Relaxed surfaces of Ca2ZrO4 (Pbam)

Miller indices refer to the conventional cell with roughly a = 5.7 Å, b = 9.9 Å, c = 3.3 Å. A slab's termination, or an adsorbate's site, needn't be the most stable one. Unless it was free, the lattice is the bulk crystal's, which may come from another functional.

A (111) slab (16 Ca, 32 O and 8 Zr atoms), relaxed in r2SCAN:
56
Lattice="6.5948 0 0 1.6401 10.2566 0 0 0 25.0613" pbc="T T F"
O 0.846 2.401 7.586
O 3.716 3.849 7.824
Ca 1.998 7.584 7.85
Ca 5.241 2.22 8.039
O 7.742 9.623 7.976
O 6.404 7.179 8.198
Zr 1.855 3.786 8.535
O 3.493 0.735 8.587
Ca 4.689 5.7 8.721
Zr 5.92 9.138 8.653
Ca 1.221 0.527 8.917
O 3.864 8.376 8.99
O 2.294 5.774 9.194
O 6.385 4.289 9.415
O 5.912 1.462 10.216
O 2.027 2.958 10.366
Ca 7.074 6.515 10.479
O 6.114 8.876 10.624
Ca 3.649 1.411 10.857
O 4.794 6.312 11.016
Zr 6.549 3.191 11.14
Zr 4.058 8.248 11.131
O 3.448 10.211 11.257
Ca 2.981 4.938 11.5
O 2.187 7.607 11.786
Ca 7.792 9.978 11.813
O 4.659 3.39 12.038
O 7.314 4.874 12.119
O 4.27 0.629 12.942
O 6.924 2.112 13.024
Ca 5.432 5.781 13.248
O 4.442 8.152 13.275
Ca 2.008 0.565 13.561
O 3.181 5.549 13.804
Zr 5.034 2.312 13.921
Zr 2.571 7.512 13.93
O 1.835 9.447 14.046
Ca 1.34 4.091 14.205
O 7.11 6.883 14.438
Ca 6.15 9.244 14.582
O 2.962 2.545 14.695
O 5.672 4.041 14.845
O 5.199 1.214 15.646
O 4.335 9.985 15.867
Ca 3.768 4.975 16.145
O 2.766 7.384 16.071
Ca 1.941 10.059 16.341
Zr 7.304 6.622 16.408
Zr 3.134 1.717 16.527
O 1.496 4.768 16.475
O 6.82 8.581 16.863
Ca 6.343 3.282 17.022
O 5.482 6.136 17.085
O 1.273 1.653 17.238
Ca 4.631 8.176 17.211
O 4.143 3.102 17.475

A (010) slab (8 Ca, 16 O and 4 Zr atoms), relaxed in r2SCAN:
28
Lattice="3.2888 0 0 0 5.7163 0 0 0 33.6325" pbc="T T F"
O 1.644 1.042 7.641
Ca 0 2.369 7.883
O 0 4.349 8.978
Zr 1.644 5.681 9.378
O 0 1.256 9.927
Ca 0 3.242 11.253
O 1.644 4.917 11.32
O 1.644 2.065 12.446
Ca 0 0.383 12.538
O 0 4.164 13.904
Zr 1.644 2.853 14.361
O 0 1.549 14.79
Ca 0 5.341 16.122
O 1.644 3.661 16.271
O 1.644 0.803 17.361
Ca 0 2.483 17.511
O 0 4.407 18.842
Zr 1.644 5.711 19.271
O 0 1.306 19.729
Ca 0 3.241 21.094
O 1.644 4.923 21.186
O 1.644 2.058 22.313
Ca 0 0.384 22.38
O 0 4.114 23.706
Zr 1.644 2.823 24.255
O 0 1.49 24.654
Ca 0 5.227 25.749
O 1.644 3.9 25.991

A (101) slab (16 Ca, 32 O and 8 Zr atoms), relaxed in r2SCAN:
56
Lattice="6.5948 0 0 0 9.8525 0 0 0 26.5407" pbc="T T F"
O 1.208 0.365 7.801
O 4.932 1.76 7.922
Ca 2.006 8.235 8.161
Zr 5.918 0.137 8.438
Ca 2.748 1.884 8.376
O 6.409 7.942 8.593
O 3.649 4.61 9.093
O 3.89 9.19 9.069
O 1.026 3.113 9.341
Ca 4.683 6.716 9.499
Ca 5.346 3.22 9.694
Zr 1.854 4.84 9.933
O 2.301 6.875 9.999
O 6.094 0.414 10.427
O 6.384 5.45 10.534
O 3.415 1.864 10.67
Ca 0.472 7.99 10.963
Zr 4.055 9.789 11.065
Ca 1.157 1.746 11.298
O 4.805 7.894 11.557
O 2.05 4.521 11.893
O 2.173 9.356 11.895
O 5.936 3.031 12.108
Ca 2.983 6.738 12.416
Zr 6.541 4.953 12.563
Ca 3.685 3.092 12.704
O 0.711 6.834 13.002
O 4.432 0.451 13.175
O 4.674 5.377 13.365
O 1.8 1.908 13.538
Ca 5.421 8.018 13.837
Zr 2.565 0.027 13.978
Ca 6.124 1.811 14.125
O 3.17 7.957 14.432
O 0.339 4.429 14.645
O 0.462 9.447 14.648
O 4.301 2.968 14.984
Ca 1.355 6.673 15.243
Zr 5.052 4.863 15.476
Ca 2.04 3.064 15.577
O 5.692 6.79 15.871
O 2.722 0.524 16.007
O 3.013 5.34 16.114
O 0.211 1.949 16.542
Zr 0.658 9.766 16.607
Ca 3.76 8.146 16.847
Ca 4.424 1.79 17.042
O 1.486 8.039 17.2
O 5.457 9.536 17.447
O 5.216 4.264 17.471
O 2.697 3.016 17.948
Zr 3.188 5.063 18.102
Ca 6.358 6.811 18.165
Ca 0.506 3.309 18.38
O 4.174 6.686 18.619
O 1.304 5.291 18.74

A (110) slab (12 Ca, 24 O and 6 Zr atoms), relaxed in r2SCAN:
42
Lattice="3.2888 0 0 0 11.3906 0 0 0 28.7297" pbc="T T F"
O 1.644 1.315 7.819
Ca 0 8.066 7.789
O 0 5.698 8.103
Ca 0 2.67 8.288
O 0 10.154 8.574
O 1.644 7.788 9.156
Zr 1.644 11.329 9.251
Zr 1.644 5.676 9.469
O 1.644 3.668 9.702
O 0 1.049 10.218
O 0 6.018 10.809
Ca 0 8.564 10.753
O 1.644 10.17 11.078
Ca 0 3.156 11.35
Ca 0 11.167 12.391
O 1.644 4.152 12.711
O 0 8.295 13.029
Ca 0 5.821 13.15
O 0 1.882 13.442
O 1.644 10.665 14.07
Zr 1.644 2.911 14.365
Zr 1.644 8.606 14.365
O 1.644 6.547 14.66
O 0 3.939 15.288
Ca 0 0 15.58
O 0 8.917 15.701
O 1.644 1.669 16.019
Ca 0 6.045 16.339
Ca 0 2.665 17.379
O 1.644 7.041 17.652
O 0 11.194 17.921
Ca 0 8.648 17.976
O 0 4.773 18.512
O 1.644 2.153 19.027
Zr 1.644 0.145 19.261
Zr 1.644 5.883 19.479
O 1.644 9.424 19.574
O 0 7.058 20.156
Ca 0 3.151 20.442
O 0 0.123 20.626
O 1.644 4.506 20.911
Ca 0 9.146 20.941

A (130) slab (48 Ca, 96 O and 24 Zr atoms), relaxed in r2SCAN:
168
Lattice="9.8665 0 0 0 19.7775 0 0 0 26.7249" pbc="T T F"
Ca 0.013 13.008 7.628
O 1.678 11.527 7.902
O 8.219 11.515 7.875
O 0.003 8.808 8.209
O 1.667 14.629 8.222
O 8.245 14.603 8.215
O 3.337 8.793 8.284
O 6.53 8.785 8.28
O 4.929 14.461 8.417
O 1.443 2.135 8.477
O 3.255 18.619 8.541
O 9.85 19.162 8.546
O 6.316 1.186 8.62
Ca 6.747 13.006 8.719
Ca 3.135 13.023 8.763
Zr 8.241 9.88 8.945
Ca 3.298 16.029 8.859
Ca 6.598 15.965 8.94
Zr 1.783 0.258 9.021
Zr 1.627 9.886 8.96
O 6.628 18.354 9.002
Ca 0.014 15.777 9.082
Zr 8.095 0.075 9.21
Zr 4.938 9.638 9.234
Zr 4.948 19.574 9.198
Ca 3.175 3.451 9.279
Ca 0.01 3.582 9.291
Ca 6.683 3.313 9.385
Ca 6.609 6.831 9.54
Ca 3.255 6.863 9.55
O 3.649 1.331 9.612
Ca 9.854 6.955 9.559
O 4.936 5.01 9.694
O 8.197 5.119 9.707
O 1.641 5.186 9.742
O 8.513 1.956 9.837
O 6.466 10.889 10.021
O 3.388 10.845 10.08
O 9.861 10.568 10.234
O 1.683 8.203 10.482
O 4.94 8.161 10.541
O 8.168 8.206 10.474
O 4.884 16.531 10.641
O 8.286 16.522 10.677
O 1.663 16.583 10.686
O 3.26 13.944 10.934
O 0.027 14.037 10.919
O 6.621 13.974 10.892
O 1.561 19.723 10.99
O 4.997 19.444 11.19
O 8.204 19.452 11.166
O 6.557 3.525 11.633
O 3.232 3.589 11.624
Ca 6.6 17.806 11.607
O 0.054 3.647 11.652
Ca 3.297 17.833 11.682
Ca 0.021 17.905 11.664
Zr 4.946 14.839 11.836
Ca 9.778 1.345 11.931
Zr 4.929 4.863 11.899
Zr 8.221 4.915 11.923
Zr 1.638 4.988 11.925
Ca 9.865 8.826 11.915
Zr 1.652 14.888 11.902
Zr 8.239 14.884 11.898
Ca 3.293 1.235 11.954
Ca 0.017 11.896 12.042
Ca 6.597 1.194 12.076
O 6.562 6.226 12.092
O 3.331 6.289 12.131
O 9.824 6.319 12.13
Ca 6.627 8.601 12.119
Ca 3.237 8.681 12.085
Ca 6.568 11.824 12.121
Ca 3.313 11.847 12.161
O 4.943 10.157 12.781
O 8.203 10.242 12.803
O 1.664 10.274 12.81
O 0.006 15.779 13.015
O 3.333 15.78 12.991
O 6.564 15.779 12.956
O 4.96 13.214 13.147
O 8.233 13.2 13.142
O 1.649 13.235 13.169
O 1.618 1.704 13.578
O 4.929 1.683 13.556
O 8.211 1.718 13.583
O 3.244 18.915 13.733
O 6.571 18.917 13.71
O 0.013 18.917 13.769
O 4.913 4.644 13.915
O 8.241 4.676 13.921
O 1.634 4.76 13.944
Ca 0.01 3.094 14.603
Ca 3.265 3.071 14.564
Ca 3.34 6.236 14.64
Ca 9.817 6.317 14.606
O 3.246 8.629 14.594
O 6.621 8.599 14.595
O 0.016 8.691 14.632
Ca 9.847 13.724 14.649
Ca 6.56 3.022 14.683
Zr 4.925 0.03 14.823
Zr 8.205 0.034 14.827
Ca 6.579 6.092 14.81
Zr 4.94 9.93 14.799
Zr 8.223 10.002 14.802
Zr 1.649 10.054 14.826
Ca 6.667 13.572 14.794
Ca 3.285 13.682 14.771
Zr 1.632 0.079 14.889
Ca 3.281 16.862 15.043
O 3.345 11.329 15.101
O 6.524 11.27 15.072
O 0.021 11.392 15.092
Ca 6.557 16.791 15.061
Ca 9.845 16.89 15.118
O 1.581 15.251 15.535
O 8.24 15.244 15.559
O 5.017 14.973 15.735
O 6.55 0.88 15.805
O 9.823 0.944 15.833
O 3.318 0.974 15.791
O 4.914 18.112 16.038
O 8.158 18.174 16.048
O 1.694 18.164 16.084
O 4.894 6.714 16.243
O 1.637 6.756 16.184
O 8.276 6.711 16.251
O 6.583 4.35 16.491
O 3.19 4.073 16.645
O 0.112 4.029 16.704
O 7.931 12.962 16.888
O 4.936 9.732 16.983
O 8.247 9.799 17.018
O 1.642 9.907 17.031
O 2.928 13.587 17.113
Ca 6.59 7.962 17.166
Ca 3.322 8.054 17.175
Ca 9.835 8.087 17.185
Ca 9.761 11.605 17.339
Ca 6.568 11.336 17.434
Ca 3.403 11.467 17.446
Zr 1.64 5.28 17.491
Zr 8.349 14.843 17.515
Zr 1.63 15.121 17.527
Ca 6.564 18.918 17.643
Zr 4.795 14.66 17.704
O 9.816 16.341 17.723
Zr 4.95 5.032 17.765
Zr 8.203 5.038 17.78
Ca 9.846 18.73 17.784
Ca 3.28 18.666 17.866
Ca 3.443 1.895 17.961
Ca 9.697 1.912 18.006
O 0.262 13.732 18.105
O 5.135 12.782 18.247
O 6.595 15.534 18.179
O 3.323 16.076 18.183
O 1.648 0.457 18.308
O 0.048 6.133 18.445
O 3.241 6.124 18.441
O 4.911 0.288 18.503
O 8.199 0.315 18.51
O 6.575 6.109 18.516
O 4.9 3.391 18.823
O 8.225 3.402 18.85
Ca 6.564 1.91 19.096

A (110) slab (24 Ca, 48 O and 12 Zr atoms), relaxed in r2SCAN:
84
Lattice="6.5777 0 0 0 11.3906 0 0 0 30.9763" pbc="T T F"
Ca 0 8.816 7.763
O 1.538 9.913 8.757
O 5.039 9.913 8.757
Ca 3.289 5.229 8.904
O 3.289 2.713 9.189
O 0 2.398 9.293
Ca 3.289 11.326 9.391
Ca 0 0.099 9.515
O 0 7.584 9.524
O 3.289 7.45 9.631
O 1.747 4.881 10.344
O 4.83 4.881 10.344
Zr 1.634 2.837 10.534
Zr 4.944 2.837 10.534
Zr 1.67 8.54 10.467
Zr 4.907 8.54 10.467
O 1.687 0.766 10.873
O 4.89 0.766 10.873
O 3.289 9.662 11.261
O 0 9.61 11.371
Ca 0 5.649 11.543
O 3.289 3.034 11.948
O 0 3.184 11.898
Ca 3.289 5.609 11.894
O 1.653 7.361 12.128
O 4.925 7.361 12.128
Ca 0 0.32 12.516
Ca 3.289 0.412 12.481
Ca 0 8.239 13.543
Ca 3.289 8.295 13.569
O 1.625 1.323 13.873
O 4.953 1.323 13.873
O 0 5.483 14.117
Ca 0 2.999 14.215
O 3.289 5.439 14.156
Ca 3.289 2.962 14.254
O 0 10.41 14.542
O 3.289 10.417 14.539
O 1.646 7.79 15.183
O 4.932 7.79 15.183
Zr 1.638 0.042 15.488
Zr 4.94 0.042 15.488
Zr 1.629 5.737 15.488
Zr 4.949 5.737 15.488
O 1.646 3.685 15.794
O 4.932 3.685 15.794
O 0 1.065 16.434
O 3.289 1.057 16.437
Ca 3.289 8.513 16.722
O 3.289 6.035 16.82
Ca 0 8.476 16.761
O 0 5.992 16.859
O 1.625 10.152 17.103
O 4.953 10.152 17.103
Ca 0 3.235 17.433
Ca 3.289 3.18 17.407
Ca 3.289 11.063 18.495
Ca 0 11.154 18.461
O 1.653 4.114 18.848
O 4.925 4.114 18.848
O 3.289 8.441 19.028
Ca 3.289 5.865 19.082
O 0 8.291 19.078
Ca 0 5.825 19.433
O 0 1.864 19.606
O 3.289 1.813 19.715
O 1.687 10.709 20.103
O 4.89 10.709 20.103
Zr 1.634 8.638 20.442
Zr 4.944 8.638 20.442
Zr 1.67 2.935 20.509
Zr 4.907 2.935 20.509
O 1.747 6.594 20.632
O 4.83 6.594 20.632
O 3.289 4.024 21.346
O 0 3.89 21.452
Ca 0 11.376 21.462
Ca 3.289 0.148 21.586
O 0 9.077 21.683
O 3.289 8.762 21.787
Ca 3.289 6.245 22.072
O 1.538 1.562 22.219
O 5.039 1.562 22.219
Ca 0 2.659 23.213
